Relaxed structures: ZnS0.375Se0.3125Te0.3125/Hg0.125Zn0.875S0.875Se0.125 on GaAs(001)

Each layer is strained to the substrate's lattice, and an alloy is one quasirandom cell.

Bulk Hg0.125Zn0.875S0.875Se0.125, strained in its (001) plane (2 Hg, 14 S, 2 Se and 14 Zn atoms), relaxed in r2SCAN+rVV10:
32
Lattice="7.9917 0 0 0 7.9917 0 0 0 10.4671" pbc="T T T"
Zn 7.969 4.026 0.705
Zn 4.01 4.084 0.74
Hg 7.988 7.957 0.706
Zn 4.007 7.901 0.751
S 1.988 4.007 1.987
S 5.999 4.02 2.019
S 2.116 7.985 2.098
S 5.88 7.979 2.126
Zn 2.019 2.02 3.295
Zn 5.971 2.026 3.312
Zn 2.011 5.976 3.3
Zn 5.979 5.972 3.315
S 7.986 6.008 4.52
S 0.007 1.988 4.555
S 3.986 2 4.6
S 4 5.993 4.563
Zn 0.032 4.022 5.772
Zn 3.957 4.015 5.802
Zn 7.97 7.967 5.833
Zn 4.017 7.971 5.856
S 1.993 4.132 7.038
Se 5.99 4.009 7.14
S 1.99 7.849 7.063
S 6.005 7.979 7.17
Hg 1.982 2.002 8.417
Zn 6.03 1.955 8.46
Zn 2.018 5.975 8.473
Zn 5.976 6.034 8.525
S 0.013 5.873 9.725
S 7.877 2.12 9.84
S 3.986 6.002 9.827
Se 4.106 1.988 9.941

A superlattice of the two layers (3 Hg, 31 S, 11 Se, 6 Te and 45 Zn atoms), relaxed in r2SCAN:
96
Lattice="7.9917 0 0 0 7.9917 0 0 0 32.8361" pbc="T T T"
Zn 0.073 3.984 0.643
Zn 0.079 0.019 0.747
Zn 3.914 3.99 0.718
Zn 3.915 0.019 0.795
Se 6.009 0.014 2.119
S 1.981 0.02 2.159
Se 1.971 4 2.17
Te 6.013 3.998 2.212
Zn 1.953 1.956 3.529
Zn 1.949 6.063 3.514
Zn 6.048 1.872 3.683
Zn 6.047 6.137 3.672
S 0.046 1.971 4.921
S 0.045 6.053 4.913
Se 3.96 1.969 4.987
Se 3.957 6.051 4.975
Zn 7.952 4.015 6.149
Zn 0.136 0.016 6.24
Zn 4.081 4.016 6.362
Zn 3.822 0.011 6.462
S 1.9 0.012 7.789
Te 6.057 0.004 7.791
Te 1.937 4.01 7.809
Se 6.089 4.003 7.784
Zn 1.843 1.843 9.249
Zn 6.182 2.079 9.332
Zn 6.182 5.921 9.332
Zn 1.841 6.175 9.251
Te 3.976 1.942 10.735
Te 3.975 6.054 10.733
S 0.049 1.956 10.761
S 0.048 6.042 10.761
Zn 0.105 4 11.981
Zn 0.044 0 12.167
Zn 3.838 3.999 12.246
Zn 3.954 7.99 12.465
Te 6.033 3.994 13.576
Se 1.903 3.991 13.651
S 1.921 7.98 13.671
Se 6.077 7.984 13.701
Zn 1.916 1.937 15.02
Zn 1.917 6.035 15.032
Zn 6.07 1.954 15.153
Zn 6.069 6.028 15.163
Se 3.96 1.969 16.431
S 0.033 2.091 16.41
S 0.032 5.88 16.426
Se 3.962 6.005 16.453
Zn 0.02 3.976 17.815
Zn 3.97 0.001 17.889
Zn 3.972 3.977 17.856
Hg 0.006 7.988 17.853
S 6.001 3.974 19.111
S 5.869 0.01 19.244
S 1.985 3.98 19.159
S 2.107 0.002 19.277
Zn 5.972 5.959 20.414
Zn 2.009 2.013 20.489
Zn 5.972 2.023 20.477
Zn 2.015 5.967 20.458
S 7.987 1.985 21.741
S 4.012 5.984 21.713
S 7.971 6 21.666
S 3.99 1.997 21.776
Zn 0.027 4.025 22.952
Zn 3.958 4.015 22.982
Zn 4.018 7.961 23.029
Zn 7.966 7.955 23.007
S 1.991 4.127 24.226
S 1.989 7.843 24.248
Se 5.988 4.004 24.332
S 6.002 7.971 24.359
Hg 1.98 1.995 25.627
Zn 6.03 1.949 25.66
Zn 2.016 5.97 25.673
Zn 5.974 6.028 25.722
S 0.008 5.87 26.935
S 3.988 5.998 27.036
S 7.87 2.114 27.061
Se 4.111 1.985 27.158
Zn 7.96 4.028 28.398
Zn 4.02 4.086 28.435
Zn 4.013 7.894 28.443
Hg 7.969 7.947 28.406
S 1.989 4.017 29.672
S 5.997 4.035 29.752
S 2.114 7.974 29.78
S 5.871 7.961 29.851
Zn 2.024 2.02 30.96
Zn 5.964 2.019 31.027
Zn 2.017 5.975 31.005
Zn 5.973 5.978 31.1
S 0.029 1.98 32.235
S 3.962 2.001 32.303
S 0.036 6.019 32.285
S 3.956 6.002 32.34
